Relaxed structures: Fm-3m CaO(100) on Fm-3m LiBr(100)

5 cells of CaO(100) on 4 of LiBr(100), with [031] along [011]; the film is strained by +1.6% and +1.6% in the plane and −0.5% along its normal. The learned potential PET-MAD placed the film on the substrate, for up to three pairs of terminations. DFT then relaxed up to 6 Å on each side of the interface, with the rest of the substrate held and the rest of the film rigid, and the same atoms of each slab alone.

The interface (28 Br, 40 Ca, 28 Li and 40 O atoms), relaxed in r2SCAN+rVV10:
136
Lattice="7.6956 0 0 0 7.6956 0 0 0 50.4" pbc="T T F"
Br 1.925 1.92 7.096
Br 5.773 1.92 7.096
Br 1.925 5.768 7.096
Br 5.773 5.768 7.096
Li 0.002 0.001 7.33
Li 3.85 0.001 7.33
Li 0.002 3.849 7.33
Li 3.85 3.849 7.33
Li 1.936 1.931 9.809
Li 5.784 1.931 9.809
Li 1.936 5.779 9.809
Li 5.784 5.779 9.809
Br 0.002 3.845 9.893
Br 3.849 3.845 9.893
Br 0.002 7.692 9.893
Br 3.849 7.692 9.893
Li 0 0 12.576
Li 3.848 0 12.576
Br 1.924 1.924 12.576
Br 5.772 1.924 12.576
Li 0 3.848 12.576
Li 3.848 3.848 12.576
Br 1.924 5.772 12.576
Br 5.772 5.772 12.576
Br 0 0 15.296
Br 3.848 0 15.296
Li 1.924 1.924 15.296
Li 5.772 1.924 15.296
Br 0 3.848 15.296
Br 3.848 3.848 15.296
Li 1.924 5.772 15.296
Li 5.772 5.772 15.296
Li 0 0 18.017
Li 3.848 0 18.017
Br 1.924 1.924 18.017
Br 5.772 1.924 18.017
Li 0 3.848 18.017
Li 3.848 3.848 18.017
Br 1.924 5.772 18.017
Br 5.772 5.772 18.017
Br 3.841 0.001 20.719
Br 7.691 0.016 20.735
Br 3.85 3.859 20.73
Br 7.682 3.858 20.731
Li 5.694 5.767 20.735
Li 1.999 1.98 20.829
Li 5.726 1.998 20.791
Li 1.932 5.686 20.767
Li 7.679 0.12 23.225
Li 3.604 7.448 23.231
Li 7.432 4.126 23.264
Br 2.103 1.751 23.607
Br 5.953 2.104 23.611
Br 1.757 5.638 23.578
Br 5.647 5.976 23.598
Li 3.9 3.564 24.593
O 3.9 3.614 26.461
Ca 3.095 1.251 26.689
Ca 6.268 2.78 26.682
Ca 1.561 4.407 26.682
Ca 4.722 5.96 26.679
Ca 0.068 7.441 26.736
O 5.445 0.505 26.777
O 0.81 2.058 26.789
O 7.015 5.119 26.759
O 2.389 6.706 26.779
O 3.146 1.319 29.035
O 6.193 2.835 29.036
Ca 3.912 3.602 29.022
O 1.627 4.368 29.03
O 4.681 5.884 29.032
Ca 5.445 0.526 29.056
Ca 0.836 2.065 29.059
Ca 6.985 5.13 29.052
Ca 2.379 6.674 29.057
O 0.063 7.441 29.053
O 5.451 0.521 31.418
Ca 3.142 1.291 31.418
O 0.833 2.061 31.418
Ca 6.22 2.83 31.418
O 3.911 3.6 31.418
Ca 1.603 4.369 31.418
O 6.99 5.139 31.418
Ca 4.681 5.908 31.418
O 2.372 6.678 31.418
Ca 0.064 7.447 31.418
Ca 5.451 0.521 33.803
O 3.142 1.291 33.803
Ca 0.833 2.061 33.803
O 6.22 2.83 33.803
Ca 3.911 3.6 33.803
O 1.603 4.369 33.803
Ca 6.99 5.139 33.803
O 4.681 5.908 33.803
Ca 2.372 6.678 33.803
O 0.064 7.447 33.803
O 5.451 0.521 36.188
Ca 3.142 1.291 36.188
O 0.833 2.061 36.188
Ca 6.22 2.83 36.188
O 3.911 3.6 36.188
Ca 1.603 4.369 36.188
O 6.99 5.139 36.188
Ca 4.681 5.908 36.188
O 2.372 6.678 36.188
Ca 0.064 7.447 36.188
Ca 5.451 0.521 38.572
O 3.142 1.291 38.572
Ca 0.833 2.061 38.572
O 6.22 2.83 38.572
Ca 3.911 3.6 38.572
O 1.603 4.369 38.572
Ca 6.99 5.139 38.572
O 4.681 5.908 38.572
Ca 2.372 6.678 38.572
O 0.064 7.447 38.572
O 5.449 0.521 40.941
Ca 3.144 1.29 40.948
O 0.831 2.06 40.941
Ca 6.222 2.83 40.948
O 3.91 3.599 40.941
Ca 1.605 4.369 40.948
O 6.988 5.138 40.941
Ca 4.683 5.908 40.948
O 2.371 6.677 40.941
Ca 0.066 7.447 40.948
Ca 5.452 0.519 43.291
O 3.141 1.288 43.266
Ca 0.835 2.058 43.291
O 6.219 2.827 43.266
Ca 3.913 3.597 43.291
O 1.602 4.366 43.266
Ca 6.991 5.136 43.291
O 4.68 5.906 43.266
Ca 2.374 6.675 43.291
O 0.063 7.445 43.266

The strained slab of Fm-3m CaO(100) alone (40 Ca and 40 O atoms), relaxed in r2SCAN+rVV10:
80
Lattice="7.6956 0 0 0 7.6956 0 0 0 30.24" pbc="T T F"
Ca 3.127 1.309 6.833
Ca 6.205 2.848 6.833
Ca 1.588 4.387 6.833
Ca 4.666 5.927 6.833
Ca 0.049 7.466 6.833
O 5.435 0.54 6.852
O 0.818 2.079 6.852
O 3.896 3.618 6.852
O 6.974 5.157 6.852
O 2.357 6.696 6.852
Ca 5.436 0.54 9.173
O 3.127 1.31 9.163
Ca 0.818 2.079 9.173
O 6.205 2.849 9.163
Ca 3.896 3.618 9.173
O 1.588 4.388 9.163
Ca 6.975 5.157 9.173
O 4.666 5.927 9.163
Ca 2.357 6.696 9.173
O 0.048 7.466 9.163
O 5.436 0.541 11.544
Ca 3.127 1.31 11.544
O 0.818 2.08 11.544
Ca 6.205 2.849 11.544
O 3.896 3.619 11.544
Ca 1.588 4.388 11.544
O 6.975 5.158 11.544
Ca 4.666 5.928 11.544
O 2.357 6.697 11.544
Ca 0.049 7.467 11.544
Ca 5.436 0.541 13.928
O 3.127 1.31 13.928
Ca 0.818 2.08 13.928
O 6.205 2.849 13.928
Ca 3.896 3.619 13.928
O 1.588 4.388 13.928
Ca 6.975 5.158 13.928
O 4.666 5.928 13.928
Ca 2.357 6.697 13.928
O 0.049 7.467 13.928
O 5.436 0.541 16.313
Ca 3.127 1.31 16.313
O 0.818 2.08 16.313
Ca 6.205 2.849 16.313
O 3.896 3.619 16.313
Ca 1.588 4.388 16.313
O 6.975 5.158 16.313
Ca 4.666 5.928 16.313
O 2.357 6.697 16.313
Ca 0.049 7.467 16.313
Ca 5.436 0.541 18.698
O 3.127 1.31 18.698
Ca 0.818 2.08 18.698
O 6.205 2.849 18.698
Ca 3.896 3.619 18.698
O 1.588 4.388 18.698
Ca 6.975 5.158 18.698
O 4.666 5.928 18.698
Ca 2.357 6.697 18.698
O 0.049 7.467 18.698
O 5.434 0.54 21.066
Ca 3.129 1.31 21.073
O 0.816 2.079 21.066
Ca 6.207 2.849 21.073
O 3.895 3.618 21.066
Ca 1.59 4.388 21.073
O 6.973 5.157 21.066
Ca 4.668 5.927 21.073
O 2.356 6.697 21.066
Ca 0.051 7.466 21.073
Ca 5.437 0.538 23.416
O 3.126 1.307 23.391
Ca 0.82 2.077 23.416
O 6.204 2.847 23.391
Ca 3.898 3.616 23.416
O 1.587 4.386 23.391
Ca 6.976 5.155 23.416
O 4.665 5.925 23.391
Ca 2.359 6.694 23.416
O 0.048 7.464 23.391
